Relaxed crystal structures

ScCdIn2 (P4/mmm), relaxed in r2SCAN:
{"group": "P4/mmm", "cell": {"a": 4.478, "c": 4.375}, "sites": [["Sc", "1a", 0, 0, 0], ["Cd", "1c", 0.5, 0.5, 0], ["In", "2e", 0, 0.5, 0.5]]}

ScZr6In (P-6m2), relaxed in r2SCAN:
{"group": "P-6m2", "cell": {"a": 6.416, "c": 5.168}, "sites": [["In", "1c", "1/3", "2/3", 0], ["Sc", "1f", "2/3", "1/3", 0.5], ["Zr", "3j", 0.832, 0.168, 0], ["Zr", "3k", 0.1705, 0.8295, 0.5]]}

Sc2Zr6In (P-6m2), relaxed in r2SCAN:
{"group": "P-6m2", "cell": {"a": 5.037, "c": 9.479}, "sites": [["In", "1c", "1/3", "2/3", 0], ["Zr", "1e", "2/3", "1/3", 0], ["Sc", "2g", 0, 0, 0.1742], ["Zr", "1b", 0, 0, 0.5], ["Zr", "2h", "1/3", "2/3", 0.3297], ["Zr", "2i", "2/3", "1/3", 0.3409]]}

Sc2Zr6In (P3m1), relaxed in r2SCAN:
{"group": "P3m1", "cell": {"a": 5.01, "c": 9.601}, "sites": [["In", "1b", "1/3", "2/3", 0], ["Sc", "1c", "2/3", "1/3", -0.0302], ["Sc", "1a", 0, 0, 0.1579], ["Zr", "1a", 0, 0, 0.8071], ["Zr", "1a", 0, 0, 0.4836], ["Zr", "1b", "1/3", "2/3", 0.3265], ["Zr", "1b", "1/3", "2/3", 0.6683], ["Zr", "1c", "2/3", "1/3", 0.3247], ["Zr", "1c", "2/3", "1/3", 0.6401]]}

ScZr8In (P21/m), relaxed in r2SCAN:
{"group": "P2_1/m", "cell": {"a": 6.356, "b": 5.189, "c": 14.154, "beta": 96.47}, "sites": [["Sc", "2e", 0.2652, 0.25, 0.0605], ["In", "2e", 0.7652, 0.25, 0.0608], ["Zr", "2e", 0.5707, 0.25, 0.2624], ["Zr", "2e", 0.0597, 0.25, 0.2624], ["Zr", "2e", 0.8656, 0.25, 0.4636], ["Zr", "2e", 0.3653, 0.25, 0.4609], ["Zr", "2e", 0.1656, 0.25, 0.6616], ["Zr", "2e", 0.6664, 0.25, 0.6673], ["Zr", "2e", 0.4548, 0.25, 0.8608], ["Zr", "2e", 0.9748, 0.25, 0.8607]]}

ScZr8Cd (P21/m), relaxed in r2SCAN:
{"group": "P2_1/m", "cell": {"a": 6.362, "b": 5.187, "c": 14.103, "beta": 96.45}, "sites": [["Sc", "2e", 0.2647, 0.25, 0.0603], ["Cd", "2e", 0.765, 0.25, 0.0609], ["Zr", "2e", 0.5703, 0.25, 0.2628], ["Zr", "2e", 0.0605, 0.25, 0.263], ["Zr", "2e", 0.8653, 0.25, 0.4641], ["Zr", "2e", 0.366, 0.25, 0.4609], ["Zr", "2e", 0.1671, 0.25, 0.6633], ["Zr", "2e", 0.6669, 0.25, 0.6682], ["Zr", "2e", 0.4547, 0.25, 0.8618], ["Zr", "2e", 0.9761, 0.25, 0.8615]]}

ScZr6In (Pmmn), relaxed in r2SCAN:
{"group": "Pmmn", "origin": 2, "cell": {"a": 6.337, "b": 5.185, "c": 11.255}, "sites": [["Sc", "2a", 0.25, 0.25, 0.0758], ["In", "2b", 0.75, 0.25, 0.0762], ["Zr", "4f", 0.5062, 0.25, 0.3277], ["Zr", "2a", 0.25, 0.25, 0.5743], ["Zr", "2b", 0.75, 0.25, 0.5844], ["Zr", "4f", 0.01, 0.25, 0.8254]]}

Sc2Zr7In (P21/m), relaxed in r2SCAN:
{"group": "P2_1/m", "cell": {"a": 6.391, "b": 5.171, "c": 14.184, "beta": 96.26}, "sites": [["Sc", "2e", 0.2536, 0.25, 0.0613], ["In", "2e", 0.7624, 0.25, 0.0622], ["Zr", "2e", 0.5746, 0.25, 0.2641], ["Zr", "2e", 0.0646, 0.25, 0.2654], ["Zr", "2e", 0.8659, 0.25, 0.4652], ["Zr", "2e", 0.3679, 0.25, 0.4619], ["Zr", "2e", 0.1647, 0.25, 0.6626], ["Zr", "2e", 0.6658, 0.25, 0.668], ["Sc", "2e", 0.462, 0.25, 0.8649], ["Zr", "2e", 0.9786, 0.25, 0.8589]]}

Sc3Zr15In2 (Pm), relaxed in r2SCAN:
{"group": "Pm", "cell": {"a": 6.369, "b": 5.179, "c": 14.184, "beta": 96.33}, "sites": [["Sc", "1a", 0.256, 0, 0.0613], ["In", "1a", 0.7582, 0, 0.0599], ["Zr", "1a", 0.563, 0, 0.2613], ["Zr", "1a", 0.0515, 0, 0.2616], ["Zr", "1a", 0.8567, 0, 0.462], ["Zr", "1a", 0.358, 0, 0.4596], ["Zr", "1a", 0.155, 0, 0.6608], ["Zr", "1a", 0.6572, 0, 0.6659], ["Sc", "1a", 0.4533, 0, 0.8627], ["Zr", "1a", 0.9699, 0, 0.8583], ["Sc", "1b", 0.7356, 0.5, 0.9398], ["In", "1b", 0.2305, 0.5, 0.9372], ["Zr", "1b", 0.4182, 0.5, 0.7342], ["Zr", "1b", 0.9268, 0.5, 0.7347], ["Zr", "1b", 0.1251, 0.5, 0.5338], ["Zr", "1b", 0.6253, 0.5, 0.5369], ["Zr", "1b", 0.8254, 0.5, 0.3368], ["Zr", "1b", 0.3249, 0.5, 0.3312], ["Zr", "1b", 0.5388, 0.5, 0.1384], ["Zr", "1b", 0.0184, 0.5, 0.1388]]}

Sc3Zr6In (P21/m), relaxed in r2SCAN:
{"group": "P2_1/m", "cell": {"a": 6.417, "b": 5.162, "c": 14.2, "beta": 96.49}, "sites": [["Sc", "2e", 0.2657, 0.25, 0.0629], ["In", "2e", 0.766, 0.25, 0.0635], ["Zr", "2e", 0.5714, 0.25, 0.2657], ["Zr", "2e", 0.0612, 0.25, 0.2663], ["Zr", "2e", 0.865, 0.25, 0.4665], ["Zr", "2e", 0.3675, 0.25, 0.4625], ["Zr", "2e", 0.1671, 0.25, 0.6612], ["Zr", "2e", 0.6669, 0.25, 0.6696], ["Sc", "2e", 0.4575, 0.25, 0.8644], ["Sc", "2e", 0.9746, 0.25, 0.8644]]}
